Relaxed surfaces of In3AsTe3 (Cm)

Miller indices refer to the conventional cell with roughly a = 14.7 Å, b = 4.4 Å, c = 7.7 Å, beta = 98.9°. A slab's termination, or an adsorbate's site, needn't be the most stable one. Unless it was free, the lattice is the bulk crystal's, which may come from another functional.

A (100) slab (2 As, 6 In and 6 Te atoms), relaxed in r2SCAN+rVV10 with the first 7 atoms held:
14
Lattice="4.3428 0 0 0 7.574 0 0 0 26.1963" pbc="T T F"
In 0 7.57 10.631
In 2.171 3.954 10.714
As 2.171 6.41 11.641
Te 0 2.575 11.892
In 2.171 6.474 14.304
Te 2.171 1.515 15.052
Te 0 4.788 15.063
Te 2.171 3.43 7.848
Te 0 0.409 7.858
In 0 5.272 7.912
In 2.171 1.064 17.848
In 0 5.289 17.94
Te 2.171 3.765 18.913
As 0 0.077 18.988
